Relaxed surfaces of Pd2Al3 (P-3m1)

Miller indices refer to the conventional cell with roughly a = 4.2 Å, c = 5.2 Å. A slab's termination, or an adsorbate's site, needn't be the most stable one. Unless it was free, the lattice is the bulk crystal's, which may come from another functional.

A (01-11) slab (9 Al and 6 Pd atoms), relaxed in RPBE:
15
Lattice="4.2783 0 0 -2.1391 6.4118 0 0 0 22.2148" pbc="T T F"
Al 2.139 3.717 7.511
Pd 0 5.087 7.669
Al 0 0.112 7.954
Pd 2.139 1.438 8.624
Al 0 2.921 9.05
Al 0 5.641 10.181
Pd 0 0.745 10.584
Al 2.139 2.141 11.107
Pd 0 3.537 11.631
Al 2.139 5.053 12.034
Al 0 1.361 13.165
Pd 2.139 2.844 13.591
Al 0 4.17 14.261
Pd 2.139 5.607 14.546
Al 2.139 0.565 14.704

A (01-11) slab with CO added as an adsorbate (18 Al, 1 C, 1 O and 12 Pd atoms), relaxed in RPBE with the first 16 atoms held:
32
Lattice="2.1391 6.4118 0 -8.5565 0 0 0 0 22.2148" pbc="T T F"
Al -6.417 3.717 6.261
Al -2.139 3.717 6.261
Pd -4.278 5.087 6.419
Pd 0 5.087 6.419
Al -4.278 0.112 6.704
Al 0 0.112 6.704
Pd -6.417 1.438 7.374
Pd -2.139 1.438 7.374
Al -4.278 2.921 7.8
Al 0 2.921 7.8
Al -4.278 5.641 8.931
Al 0 5.641 8.931
Pd -4.278 0.745 9.334
Pd 0 0.745 9.334
Al -6.417 2.141 9.857
Al -2.139 2.141 9.857
Pd -4.279 3.539 10.367
Pd 0.002 3.543 10.374
Al -2.137 5.041 10.749
Al -6.411 5.092 10.889
Al 0 1.35 11.922
Al -4.276 1.368 11.89
Pd -2.134 2.831 12.344
Pd -6.42 2.855 12.324
Al -4.275 4.171 12.957
Al 0 4.173 12.96
Pd -2.139 5.596 13.239
Al -6.389 0.575 13.398
Al -2.162 0.569 13.404
Pd -6.415 5.62 13.584
C -6.412 5.493 15.562
O -6.413 5.414 16.714

A (01-11) slab with CO added as an adsorbate (18 Al, 1 C, 1 O and 12 Pd atoms), relaxed in RPBE with the first 16 atoms held:
32
Lattice="2.1391 6.4118 0 -8.5565 0 0 0 0 22.2148" pbc="T T F"
Al -6.417 3.717 6.261
Al -2.139 3.717 6.261
Pd -4.278 5.087 6.419
Pd 0 5.087 6.419
Al -4.278 0.112 6.704
Al 0 0.112 6.704
Pd -6.417 1.438 7.374
Pd -2.139 1.438 7.374
Al -4.278 2.921 7.8
Al 0 2.921 7.8
Al -4.278 5.641 8.931
Al 0 5.641 8.931
Pd -4.278 0.745 9.334
Pd 0 0.745 9.334
Al -6.417 2.141 9.857
Al -2.139 2.141 9.857
Pd -4.281 3.528 10.371
Pd 0.005 3.539 10.384
Al -6.401 5.045 10.771
Al -2.147 5.049 10.775
Al -4.249 1.369 11.94
Al -0.024 1.366 11.936
Pd -6.416 2.84 12.342
Pd -2.134 2.865 12.322
Al -4.276 4.169 12.996
Al 0.007 4.199 12.986
Pd -6.405 5.603 13.278
Pd -2.142 5.606 13.281
Al -6.412 0.564 13.434
Al -2.134 0.605 13.555
C -2.115 1.214 15.498
O -2.098 1.529 16.606
